Relaxed structures: HfSi on InGaAs2(110)

The contact is strained to fit the semiconductor's face, in one or more orientations, and the learned potential PET-MAD chose the terminations. DFT then relaxed each cell, with the semiconductor's middle held.

A periodic cell with two interfaces (As40Ga19Hf40In18Si32), relaxed in r2SCAN:
149
Lattice="4.1541 5.9201 0 -8.3083 5.9201 0 -3.1236 0.215 42.4539" pbc="T T T"
Ga -8.308 5.92 1.038
Ga -4.154 5.92 1.038
Ga 0 5.92 1.038
As -6.231 7.283 1.038
As -2.077 7.283 1.038
As 2.077 7.283 1.038
In -2.077 2.96 3.116
As -4.154 4.557 3.116
As 0 4.557 3.116
In -6.231 8.88 3.116
In -2.077 8.88 3.116
As -4.154 10.477 3.116
As -2.077 1.363 5.193
Ga -8.308 5.92 5.193
Ga -4.154 5.92 5.193
Ga 0 5.92 5.193
As -6.231 7.283 5.193
As -2.077 7.283 5.193
In -1.981 3.111 7.148
As -4.182 4.48 7.129
As -4.214 10.382 7.179
In -2.116 8.83 7.316
As 0.091 4.673 7.357
In -6.297 8.771 7.418
As -1.975 1.619 9.233
Ga -4.163 5.766 9.168
Ga -8.466 5.854 9.187
As -2.107 7.215 9.401
Ga 0.145 6.117 9.466
As -6.306 7.024 9.599
As -5.119 10.207 10.94
In -4.178 4.556 11.526
In -1.251 2.53 11.614
As 0.974 5.212 11.654
In -2.854 8.186 11.743
Ga -6.22 6.299 12.126
As -4.227 11.217 13.023
As -4.186 2.393 13.11
As -2.102 5.433 13.084
As -6.193 8.45 13.221
Hf -0.018 3.951 13.937
Hf -2.163 0.908 14
Hf -6.221 3.97 14.101
Hf -4.181 6.863 14.137
Hf -3.167 3.944 15.126
Hf -1.096 6.89 15.139
Hf -7.293 6.889 15.152
Hf -5.202 9.841 15.196
Si -1.003 2.404 15.92
Si 1.064 5.342 15.967
Si -3.069 8.332 16.029
Si -5.141 5.364 16.052
Si -3.178 1.73 16.631
Si -1.111 4.69 16.644
Si -7.328 4.709 16.672
Si -5.267 7.653 16.69
Hf -5.192 3.171 17.598
Hf -3.116 6.134 17.606
Hf -9.364 6.151 17.575
Hf -7.292 9.089 17.572
Hf -2.097 3.183 18.637
Hf -0.02 6.146 18.628
Hf -4.175 9.109 18.646
Hf -6.247 6.146 18.655
Si -4.241 4.708 19.59
Si -8.402 7.674 19.572
Si -2.165 7.673 19.588
Si -6.325 10.631 19.568
Si -4.109 2.392 20.195
Si -8.269 5.362 20.193
Si -2.031 5.355 20.192
Si -6.191 8.321 20.197
Hf -2.104 0.962 21.151
Hf -6.257 3.926 21.156
Hf -0.029 3.924 21.152
Hf -4.18 6.883 21.155
Hf -3.139 3.918 22.177
Hf -7.287 6.882 22.179
Hf -1.06 6.874 22.177
Hf -5.213 9.84 22.174
Si -0.985 2.392 23.133
Si 1.089 5.35 23.137
Si -5.141 5.354 23.143
Si -3.065 8.307 23.142
Si -3.208 1.75 23.742
Si -7.356 4.71 23.743
Si -1.132 4.712 23.746
Si -5.28 7.676 23.747
Hf -5.215 3.183 24.718
Hf -9.355 6.146 24.702
Hf -3.144 6.14 24.73
Hf -7.284 9.104 24.722
Hf -2.099 3.174 25.716
Hf -6.243 6.145 25.717
Hf -0.022 6.144 25.713
Hf -4.156 9.103 25.724
Si -4.273 4.703 26.734
Si -8.417 7.672 26.703
Si -2.176 7.668 26.733
Si -6.289 10.662 26.708
Si -4.088 2.364 27.264
Si -2.04 5.311 27.254
Si -8.223 5.353 27.268
Si -6.17 8.323 27.268
Hf 0.017 3.945 28.228
Hf -6.263 3.924 28.318
Hf -4.156 6.845 28.324
Hf -2.117 0.969 28.356
Hf -1.06 6.824 29.116
Hf -3.158 3.859 29.195
Hf -7.327 6.96 29.2
Hf -5.147 9.813 29.213
As -1.018 2.728 30.328
Ga 0.831 5.272 30.531
As -5.142 2.874 30.768
Ga -6.726 4.926 30.905
As -9.296 6.019 30.867
As -5.253 7.569 30.852
Ga -3.164 6.174 30.977
In -1.117 3.21 33.047
In -5.237 9.121 33.048
As -7.352 10.669 33.032
As -3.091 4.943 33.175
As -7.245 4.688 33.306
In -5.091 3.279 33.376
Ga 1.045 6.064 35.148
As -9.399 7.5 35.117
Ga -7.292 6.192 35.224
Ga -3.128 6.195 35.25
As -0.99 7.439 35.242
As -5.214 7.529 35.16
In -5.201 3.175 37.261
In -1.046 3.175 37.261
As -7.278 4.772 37.261
As -3.124 4.772 37.261
In -5.201 9.095 37.261
As -7.278 10.693 37.261
Ga -7.278 6.135 39.338
Ga -3.124 6.135 39.338
Ga 1.031 6.135 39.338
As -9.355 7.498 39.338
As -5.201 7.498 39.338
As -1.046 7.498 39.338
In -5.201 3.175 41.415
In -1.046 3.175 41.415
As -7.278 4.772 41.415
As -3.124 4.772 41.415
In -5.201 9.095 41.415
As -7.278 10.693 41.415
